Relaxed structures from a DFT study of these cases:
- the step along [001] on the (110) surface of Ag (Fm-3m); unreconstructed, one layer high, from the vicinal (650) surface with terraces 15.8 Å wide
- the (650) surface of Ag (Fm-3m); unreconstructed, vicinal to (110)

They can include metastable forms, forms that only their symmetry keeps from distorting, and reference structures, such as a clean host or a free molecule. Many lattices were held, and may come from another functional.

A slab (69 Ag atoms), relaxed in PBEsol:
69
Lattice="4.0553 0 0 2.0276 15.8365 0 0 0 29.7" pbc="T T F"
Ag 2.028 13.769 6.2
Ag 4.055 0.783 6.418
Ag 4.055 3.627 6.659
Ag 4.055 6.48 6.904
Ag 4.055 9.329 7.144
Ag 4.055 12.179 7.334
Ag 4.055 15.054 7.598
Ag 2.028 2.082 7.848
Ag 2.028 4.939 8.087
Ag 2.028 7.794 8.328
Ag 2.028 10.651 8.563
Ag 2.028 13.482 8.928
Ag 4.055 0.513 9.188
Ag 4.055 3.378 9.437
Ag 4.055 6.235 9.686
Ag 4.055 9.09 9.927
Ag 4.055 11.929 10.19
Ag 4.055 14.797 10.467
Ag 2.028 1.821 10.718
Ag 2.028 4.677 10.967
Ag 2.028 7.534 11.212
Ag 2.028 10.386 11.466
Ag 2.028 13.237 11.748
Ag 4.055 0.26 12.018
Ag 4.055 3.118 12.274
Ag 4.055 5.974 12.526
Ag 4.055 8.828 12.773
Ag 4.055 11.68 13.04
Ag 4.055 14.537 13.306
Ag 2.028 1.559 13.557
Ag 2.028 4.416 13.816
Ag 2.028 7.269 14.073
Ag 2.028 10.123 14.324
Ag 2.028 12.979 14.586
Ag 0 0 14.85
Ag 4.055 2.858 15.114
Ag 4.055 5.714 15.376
Ag 4.055 8.567 15.627
Ag 4.055 11.421 15.884
Ag 4.055 14.277 16.143
Ag 2.028 1.299 16.394
Ag 2.028 4.156 16.66
Ag 2.028 7.008 16.927
Ag 2.028 9.862 17.174
Ag 2.028 12.718 17.426
Ag 2.028 15.577 17.682
Ag 4.055 2.6 17.952
Ag 4.055 5.451 18.234
Ag 4.055 8.303 18.488
Ag 4.055 11.159 18.733
Ag 4.055 14.015 18.982
Ag 2.028 1.04 19.233
Ag 2.028 3.908 19.51
Ag 2.028 6.747 19.773
Ag 2.028 9.601 20.014
Ag 2.028 12.458 20.263
Ag 2.028 15.324 20.512
Ag 4.055 2.355 20.772
Ag 4.055 5.185 21.137
Ag 4.055 8.043 21.372
Ag 4.055 10.897 21.613
Ag 4.055 13.754 21.852
Ag 2.028 0.783 22.102
Ag 2.028 3.657 22.366
Ag 2.028 6.507 22.556
Ag 2.028 9.356 22.796
Ag 2.028 12.209 23.041
Ag 2.028 15.053 23.282
Ag 4.055 2.068 23.5

A slab (6 Ag atoms), relaxed in PBEsol:
6
Lattice="2.8675 0 0 0 4.0553 0 0 0 19.2" pbc="T T F"
Ag 0 0 6.107
Ag 1.434 2.028 7.407
Ag 0 0 8.906
Ag 1.434 2.028 10.294
Ag 0 0 11.793
Ag 1.434 2.028 13.093

A slab (7 Ag atoms), relaxed in PBEsol:
7
Lattice="2.8675 0 0 0 4.0553 0 0 0 20.6" pbc="T T F"
Ag 0 0 6.09
Ag 1.434 2.028 7.401
Ag 0 0 8.881
Ag 1.434 2.028 10.3
Ag 0 0 11.719
Ag 1.434 2.028 13.199
Ag 0 0 14.51

A slab (8 Ag atoms), relaxed in PBEsol:
8
Lattice="2.8675 0 0 0 4.0553 0 0 0 22" pbc="T T F"
Ag 0 0 6.071
Ag 1.434 2.028 7.376
Ag 0 0 8.868
Ag 1.434 2.028 10.275
Ag 0 0 11.725
Ag 1.434 2.028 13.132
Ag 0 0 14.624
Ag 1.434 2.028 15.929

A slab (9 Ag atoms), relaxed in PBEsol:
9
Lattice="2.8675 0 0 0 4.0553 0 0 0 23.5" pbc="T T F"
Ag 0 0 6.115
Ag 1.434 2.028 7.424
Ag 0 0 8.904
Ag 1.434 2.028 10.318
Ag 0 0 11.75
Ag 1.434 2.028 13.182
Ag 0 0 14.596
Ag 1.434 2.028 16.076
Ag 0 0 17.385

A slab (10 Ag atoms), relaxed in PBEsol:
10
Lattice="2.8675 0 0 0 4.0553 0 0 0 24.9" pbc="T T F"
Ag 0 0 6.09
Ag 1.434 2.028 7.396
Ag 0 0 8.885
Ag 1.434 2.028 10.294
Ag 0 0 11.739
Ag 1.434 2.028 13.161
Ag 0 0 14.606
Ag 1.434 2.028 16.015
Ag 0 0 17.504
Ag 1.434 2.028 18.81

A slab (11 Ag atoms), relaxed in PBEsol:
11
Lattice="2.8675 0 0 0 4.0553 0 0 0 26.3" pbc="T T F"
Ag 0 0 6.089
Ag 1.434 2.028 7.397
Ag 0 0 8.876
Ag 1.434 2.028 10.29
Ag 0 0 11.722
Ag 1.434 2.028 13.15
Ag 0 0 14.578
Ag 1.434 2.028 16.01
Ag 0 0 17.424
Ag 1.434 2.028 18.903
Ag 0 0 20.211

A slab (12 Ag atoms), relaxed in PBEsol:
12
Lattice="2.8675 0 0 0 4.0553 0 0 0 27.8" pbc="T T F"
Ag 0 0 6.105
Ag 1.434 2.028 7.412
Ag 0 0 8.901
Ag 1.434 2.028 10.311
Ag 0 0 11.754
Ag 1.434 2.028 13.18
Ag 0 0 14.62
Ag 1.434 2.028 16.046
Ag 0 0 17.489
Ag 1.434 2.028 18.899
Ag 0 0 20.388
Ag 1.434 2.028 21.695

A slab (13 Ag atoms), relaxed in PBEsol:
13
Lattice="2.8675 0 0 0 4.0553 0 0 0 29.2" pbc="T T F"
Ag 0 0 6.106
Ag 1.434 2.028 7.415
Ag 0 0 8.895
Ag 1.434 2.028 10.309
Ag 0 0 11.741
Ag 1.434 2.028 13.171
Ag 0 0 14.6
Ag 1.434 2.028 16.029
Ag 0 0 17.459
Ag 1.434 2.028 18.891
Ag 0 0 20.305
Ag 1.434 2.028 21.785
Ag 0 0 23.094

A slab (14 Ag atoms), relaxed in PBEsol:
14
Lattice="2.8675 0 0 0 4.0553 0 0 0 30.6" pbc="T T F"
Ag 0 0 6.071
Ag 1.434 2.028 7.379
Ag 0 0 8.868
Ag 1.434 2.028 10.279
Ag 0 0 11.722
Ag 1.434 2.028 13.148
Ag 0 0 14.587
Ag 1.434 2.028 16.013
Ag 0 0 17.452
Ag 1.434 2.028 18.878
Ag 0 0 20.321
Ag 1.434 2.028 21.732
Ag 0 0 23.221
Ag 1.434 2.028 24.529

A slab (15 Ag atoms), relaxed in PBEsol:
15
Lattice="2.8675 0 0 0 4.0553 0 0 0 32.1" pbc="T T F"
Ag 0 0 6.124
Ag 1.434 2.028 7.432
Ag 0 0 8.912
Ag 1.434 2.028 10.326
Ag 0 0 11.76
Ag 1.434 2.028 13.189
Ag 0 0 14.62
Ag 1.434 2.028 16.05
Ag 0 0 17.48
Ag 1.434 2.028 18.911
Ag 0 0 20.34
Ag 1.434 2.028 21.774
Ag 0 0 23.188
Ag 1.434 2.028 24.668
Ag 0 0 25.976

A slab (16 Ag atoms), relaxed in PBEsol:
16
Lattice="2.8675 0 0 0 4.0553 0 0 0 33.5" pbc="T T F"
Ag 0 0 6.087
Ag 1.434 2.028 7.396
Ag 0 0 8.882
Ag 1.434 2.028 10.294
Ag 0 0 11.737
Ag 1.434 2.028 13.163
Ag 0 0 14.603
Ag 1.434 2.028 16.031
Ag 0 0 17.469
Ag 1.434 2.028 18.897
Ag 0 0 20.337
Ag 1.434 2.028 21.763
Ag 0 0 23.206
Ag 1.434 2.028 24.618
Ag 0 0 26.104
Ag 1.434 2.028 27.413

A slab (17 Ag atoms), relaxed in PBEsol:
17
Lattice="2.8675 0 0 0 4.0553 0 0 0 34.9" pbc="T T F"
Ag 0 0 6.093
Ag 1.434 2.028 7.4
Ag 0 0 8.882
Ag 1.434 2.028 10.294
Ag 0 0 11.727
Ag 1.434 2.028 13.158
Ag 0 0 14.588
Ag 1.434 2.028 16.019
Ag 0 0 17.45
Ag 1.434 2.028 18.881
Ag 0 0 20.312
Ag 1.434 2.028 21.742
Ag 0 0 23.173
Ag 1.434 2.028 24.606
Ag 0 0 26.018
Ag 1.434 2.028 27.5
Ag 0 0 28.807

A slab (18 Ag atoms), relaxed in PBEsol:
18
Lattice="2.8675 0 0 0 4.0553 0 0 0 36.4" pbc="T T F"
Ag 0 0 6.109
Ag 1.434 2.028 7.418
Ag 0 0 8.903
Ag 1.434 2.028 10.315
Ag 0 0 11.756
Ag 1.434 2.028 13.182
Ag 0 0 14.621
Ag 1.434 2.028 16.048
Ag 0 0 17.487
Ag 1.434 2.028 18.913
Ag 0 0 20.352
Ag 1.434 2.028 21.779
Ag 0 0 23.218
Ag 1.434 2.028 24.644
Ag 0 0 26.085
Ag 1.434 2.028 27.497
Ag 0 0 28.982
Ag 1.434 2.028 30.291

A slab (50 Ag atoms), relaxed in PBEsol:
50
Lattice="4.0553 0 0 2.0276 15.8365 0 0 0 24.7" pbc="T T F"
Ag 2.028 9.218 6.171
Ag 2.028 12.063 6.385
Ag 2.028 14.908 6.629
Ag 4.055 1.921 6.873
Ag 4.055 4.775 7.104
Ag 4.055 7.624 7.295
Ag 4.055 10.501 7.566
Ag 4.055 13.36 7.814
Ag 2.028 0.382 8.057
Ag 2.028 3.24 8.299
Ag 2.028 6.1 8.528
Ag 2.028 8.928 8.899
Ag 2.028 11.796 9.165
Ag 2.028 14.659 9.407
Ag 4.055 1.682 9.653
Ag 4.055 4.54 9.884
Ag 4.055 7.381 10.154
Ag 4.055 10.246 10.439
Ag 4.055 13.103 10.688
Ag 2.028 0.125 10.929
Ag 2.028 2.986 11.17
Ag 2.028 5.839 11.414
Ag 2.028 8.693 11.709
Ag 2.028 11.547 11.99
Ag 2.028 14.406 12.227
Ag 4.055 1.43 12.473
Ag 4.055 4.289 12.71
Ag 4.055 7.144 12.991
Ag 4.055 9.998 13.286
Ag 4.055 12.851 13.53
Ag 4.055 15.711 13.771
Ag 2.028 2.734 14.012
Ag 2.028 5.59 14.261
Ag 2.028 8.455 14.546
Ag 2.028 11.297 14.816
Ag 2.028 14.155 15.047
Ag 4.055 1.177 15.293
Ag 4.055 4.04 15.535
Ag 4.055 6.908 15.801
Ag 4.055 9.737 16.172
Ag 4.055 12.597 16.401
Ag 4.055 15.454 16.643
Ag 2.028 2.477 16.886
Ag 2.028 5.335 17.134
Ag 2.028 8.212 17.405
Ag 2.028 11.061 17.596
Ag 2.028 13.916 17.827
Ag 4.055 0.928 18.071
Ag 4.055 3.774 18.315
Ag 4.055 6.619 18.529
